Relaxed crystal structures

CaNiGe2O6 (C2/c), relaxed in r2SCAN:
{"group": "C2/c", "cell": {"a": 10.118, "b": 8.899, "c": 5.407, "beta": 105.39}, "sites": [["Ca", "4e", 0, 0.3024, 0.25], ["Ni", "4e", 0, 0.9125, 0.25], ["Ge", "8f", 0.2847, 0.099, 0.2228], ["O", "8f", 0.1075, 0.0898, 0.1321], ["O", "8f", 0.3628, 0.2653, 0.3405], ["O", "8f", 0.3599, 0.0298, 0.9812]]}

Ca2FeGeO6 (P21/c), relaxed in r2SCAN:
{"group": "P2_1/n", "cell": {"a": 5.372, "b": 5.333, "c": 7.388, "beta": 89.18}, "sites": [["Ca", "4e", 0.9941, 0.0347, 0.2485], ["Fe", "2b", 0.5, 0, 0], ["Ge", "2c", 0, 0.5, 0], ["O", "4e", 0.7102, 0.2827, 0.0374], ["O", "4e", 0.1978, 0.2282, 0.9623], ["O", "4e", 0.0717, 0.481, 0.2554]]}

CaCu3Ge2V2O12 (Pn-3), relaxed in r2SCAN:
{"group": "Pn-3", "origin": 2, "cell": {"a": 7.252}, "sites": [["Ca", "2a", 0.25, 0.25, 0.25], ["Cu", "6d", 0.25, 0.75, 0.75], ["V", "4b", 0, 0, 0], ["Ge", "4c", 0.5, 0.5, 0.5], ["O", "24h", 0.2524, 0.4327, 0.5507]]}

CaCu3Rh2Ge2O12 (Pn-3), relaxed in r2SCAN:
{"group": "Pn-3", "origin": 2, "cell": {"a": 7.305}, "sites": [["Ca", "2a", 0.25, 0.25, 0.25], ["Cu", "6d", 0.25, 0.75, 0.75], ["Rh", "4b", 0, 0, 0], ["Ge", "4c", 0.5, 0.5, 0.5], ["O", "24h", 0.2586, 0.4247, 0.5573]]}

Ca3LaMn2Ge2O12 (P-1), relaxed in r2SCAN:
{"group": "P-1", "cell": {"a": 7.503, "b": 7.567, "c": 7.631, "alpha": 89.92, "beta": 90.15, "gamma": 89.73}, "sites": [["Mn", "1a", 0, 0, 0], ["Mn", "1d", 0.5, 0, 0], ["Mn", "1c", 0, 0.5, 0], ["Mn", "1b", 0, 0, 0.5], ["Ge", "1e", 0.5, 0.5, 0], ["Ge", "1f", 0.5, 0, 0.5], ["Ge", "1g", 0, 0.5, 0.5], ["Ge", "1h", 0.5, 0.5, 0.5], ["La", "2i", 0.2326, 0.246, 0.2479], ["Ca", "2i", 0.7416, 0.7422, 0.2474], ["Ca", "2i", 0.7317, 0.2302, 0.2479], ["Ca", "2i", 0.2455, 0.7475, 0.2442], ["O", "2i", 0.473, 0.0307, 0.2646], ["O", "2i", 0.0123, 0.5401, 0.2526], ["O", "2i", 1.0358, 0.9711, 0.2512], ["O", "2i", 0.5002, 0.4635, 0.2532], ["O", "2i", 0.965, 0.2515, 0.039], ["O", "2i", 0.4642, 0.7382, 0.0269], ["O", "2i", 0.2512, 0.0356, -0.0292], ["O", "2i", 0.7508, 0.5413, 0.0037], ["O", "2i", 0.9653, 0.2537, 0.4584], ["O", "2i", 0.4633, 0.7452, 0.4672], ["O", "2i", 0.2489, 0.0359, 0.5339], ["O", "2i", 0.7513, 0.5416, 0.4951]]}

Ca6La2NiMn3Ge4O24 (R-3), relaxed in r2SCAN:
{"group": "R-3", "cell": {"a": 10.663, "c": 13.045}, "sites": [["Ca", "18f", 0.0124, 0.4931, 0.742], ["La", "6c", 0, 0, 0.245], ["Ni", "3a", 0, 0, 0], ["Mn", "9d", 0.5, 0, 0.5], ["Ge", "3b", 0, 0, 0.5], ["Ge", "9e", 0.5, 0, 0], ["O", "18f", 0.0199, 0.2617, 0.7272], ["O", "18f", 0.0217, 0.2522, 0.231], ["O", "18f", 0.0511, 0.1639, 0.4141], ["O", "18f", 0.0556, 0.1713, 0.9119]]}

Ca2RhGeO6 (P21/c), relaxed in r2SCAN:
{"group": "P2_1/n", "cell": {"a": 5.301, "b": 5.445, "c": 7.536, "beta": 90.23}, "sites": [["Ca", "4e", 0.9877, 0.0516, 0.2499], ["Rh", "2b", 0.5, 0, 0], ["Ge", "2c", 0, 0.5, 0], ["O", "4e", 0.7109, 0.3057, 0.0438], ["O", "4e", 0.1954, 0.2107, 0.9555], ["O", "4e", 0.0857, 0.4765, 0.2438]]}

CaCu3Co2Ge2O12 (Pn-3), relaxed in r2SCAN:
{"group": "Pn-3", "origin": 2, "cell": {"a": 7.153}, "sites": [["Ca", "2a", 0.25, 0.25, 0.25], ["Cu", "6d", 0.25, 0.75, 0.75], ["Co", "4b", 0, 0, 0], ["Ge", "4c", 0.5, 0.5, 0.5], ["O", "24h", 0.2512, 0.4282, 0.5565]]}

CaAgCu2Co2Ge2O12 (Pnnn), relaxed in r2SCAN:
{"group": "Pnnn", "origin": 2, "cell": {"a": 7.234, "b": 7.15, "c": 7.284}, "sites": [["Ca", "2a", 0.25, 0.25, 0.25], ["Cu", "2b", 0.75, 0.25, 0.25], ["Ag", "2c", 0.25, 0.25, 0.75], ["Cu", "2d", 0.25, 0.75, 0.25], ["Co", "4f", 0, 0, 0], ["Ge", "4e", 0.5, 0.5, 0.5], ["O", "8m", 0.2503, 0.4368, 0.5471], ["O", "8m", 0.5506, 0.2538, 0.4288], ["O", "8m", 0.428, 0.5578, 0.2503]]}

CaCu2Co2AuGe2O12 (Pnnn), relaxed in r2SCAN:
{"group": "Pnnn", "origin": 2, "cell": {"a": 7.302, "b": 7.15, "c": 7.27}, "sites": [["Ca", "2a", 0.25, 0.25, 0.25], ["Cu", "2b", 0.75, 0.25, 0.25], ["Au", "2c", 0.25, 0.25, 0.75], ["Cu", "2d", 0.25, 0.75, 0.25], ["Co", "4f", 0, 0, 0], ["Ge", "4e", 0.5, 0.5, 0.5], ["O", "8m", 0.2506, 0.4366, 0.5494], ["O", "8m", 0.551, 0.2541, 0.4296], ["O", "8m", 0.4241, 0.5543, 0.2505]]}

CaCu2Co2AuGe2O12 (Pnnn), relaxed in HSE06:
{"group": "Pnnn", "origin": 2, "cell": {"a": 7.281, "b": 7.097, "c": 7.289}, "sites": [["Ca", "2a", 0.25, 0.25, 0.25], ["Cu", "2b", 0.75, 0.25, 0.25], ["Au", "2c", 0.25, 0.25, 0.75], ["Cu", "2d", 0.25, 0.75, 0.25], ["Co", "4f", 0, 0, 0], ["Ge", "4e", 0.5, 0.5, 0.5], ["O", "8m", 0.2503, 0.4379, 0.5526], ["O", "8m", 0.5484, 0.2546, 0.4296], ["O", "8m", 0.4225, 0.5567, 0.2501]]}

Ca2Cu5Co4AuGe4O24 (P222), relaxed in HSE06:
{"group": "P222", "cell": {"a": 7.247, "b": 7.06, "c": 7.24}, "sites": [["Ca", "1a", 0, 0, 0], ["Ca", "1h", 0.5, 0.5, 0.5], ["Cu", "1b", 0.5, 0, 0], ["Cu", "1g", 0, 0.5, 0.5], ["Au", "1d", 0, 0, 0.5], ["Cu", "1e", 0.5, 0.5, 0], ["Cu", "1c", 0, 0.5, 0], ["Cu", "1f", 0.5, 0, 0.5], ["Co", "4u", 0.7483, 0.7471, 0.7522], ["Ge", "4u", 0.2529, 0.2518, 0.2476], ["O", "4u", 0, 0.1884, 0.3009], ["O", "4u", 0.4999, 0.3211, 0.1849], ["O", "4u", 0.3, 0.005, 0.1799], ["O", "4u", 0.2015, 0.4958, 0.3204], ["O", "4u", 0.1755, 0.3106, -0.0007], ["O", "4u", 0.329, 0.1953, 0.4994]]}

CaCu3CoGe2TaO12 (P-1), relaxed in HSE06:
{"group": "P-1", "cell": {"a": 6.354, "b": 6.322, "c": 6.309, "alpha": 109.5, "beta": 109.55, "gamma": 109.59}, "sites": [["Ca", "1a", 0, 0, 0], ["Cu", "1g", 0, 0.5, 0.5], ["Cu", "1f", 0.5, 0, 0.5], ["Cu", "1e", 0.5, 0.5, 0], ["Co", "1h", 0.5, 0.5, 0.5], ["Ta", "1d", 0.5, 0, 0], ["Ge", "1c", 0, 0.5, 0], ["Ge", "1b", 0, 0, 0.5], ["O", "2i", 0.4866, 0.3052, 0.1894], ["O", "2i", 0.8778, 0.697, 0.1797], ["O", "2i", 0.1756, 0.4844, 0.2978], ["O", "2i", 0.1764, 0.8831, 0.6934], ["O", "2i", 0.297, 0.1748, 0.4835], ["O", "2i", 0.7052, 0.1897, 0.8832]]}

Ca2Cu5Co4AuGe4O24 (Fddd), relaxed in r2SCAN:
{"group": "Fddd", "origin": 1, "cell": {"a": 14.501, "b": 14.237, "c": 14.448}, "sites": [["Ca", "16g", 0, 0, 0.2514], ["Cu", "16f", 0, 0.251, 0], ["Cu", "16e", 0.2498, 0, 0], ["Cu", "8b", 0, 0, 0.5], ["Au", "8a", 0, 0, 0], ["Co", "32h", 0.3763, 0.1233, 0.1234], ["Ge", "16c", 0.125, 0.125, 0.125], ["Ge", "16d", 0.625, 0.625, 0.625], ["O", "32h", -0.0002, 0.0934, 0.1009], ["O", "32h", 0.0005, 0.0894, 0.5946], ["O", "32h", 0.0989, 0.2487, 0.09], ["O", "32h", 0.0992, 0.2525, 0.9105], ["O", "32h", 0.1634, 0.0987, -0.0006], ["O", "32h", 0.3386, 0.0956, -0.0008]]}

Ca2Cu5Co4AuGe4O24 (P222), relaxed in r2SCAN:
{"group": "P222", "cell": {"a": 7.25, "b": 7.119, "c": 7.223}, "sites": [["Ca", "1a", 0, 0, 0], ["Ca", "1h", 0.5, 0.5, 0.5], ["Cu", "1b", 0.5, 0, 0], ["Cu", "1g", 0, 0.5, 0.5], ["Au", "1d", 0, 0, 0.5], ["Cu", "1e", 0.5, 0.5, 0], ["Cu", "1c", 0, 0.5, 0], ["Cu", "1f", 0.5, 0, 0.5], ["Co", "4u", 0.7474, 0.7469, 0.7521], ["Ge", "4u", 0.2535, 0.2517, 0.2476], ["O", "4u", 0.0004, 0.1872, 0.2979], ["O", "4u", 0.4998, 0.3217, 0.1889], ["O", "4u", 0.3026, 0.004, 0.1796], ["O", "4u", 0.1988, 0.4964, 0.3206], ["O", "4u", 0.1777, 0.3087, -0.0003], ["O", "4u", 0.3272, 0.1972, 0.499]]}

Ca2Cu5Co4AuGe4O24 (P2/m), relaxed in r2SCAN:
{"group": "P2/m", "cell": {"a": 7.218, "b": 7.278, "c": 7.111, "beta": 90.09}, "sites": [["Ca", "1a", 0, 0, 0], ["Ca", "1h", 0.5, 0.5, 0.5], ["Cu", "1d", 0.5, 0, 0], ["Cu", "1f", 0, 0.5, 0.5], ["Au", "1c", 0, 0, 0.5], ["Cu", "1e", 0.5, 0.5, 0], ["Cu", "1b", 0, 0.5, 0], ["Cu", "1g", 0.5, 0, 0.5], ["Co", "4o", 0.2529, 0.2534, 0.248], ["Ge", "4o", 0.7468, 0.2526, 0.2481], ["O", "4o", 0.9995, 0.1834, 0.2952], ["O", "4o", 0.5003, 0.3255, 0.192], ["O", "2m", 0.3136, 0, 0.182], ["O", "2m", 0.6918, 0, 0.1773], ["O", "2n", 0.1898, 0.5, 0.3189], ["O", "2n", 0.8088, 0.5, 0.321], ["O", "4o", 0.1817, 0.3042, 0.9958], ["O", "4o", 0.323, 0.2029, 0.507]]}
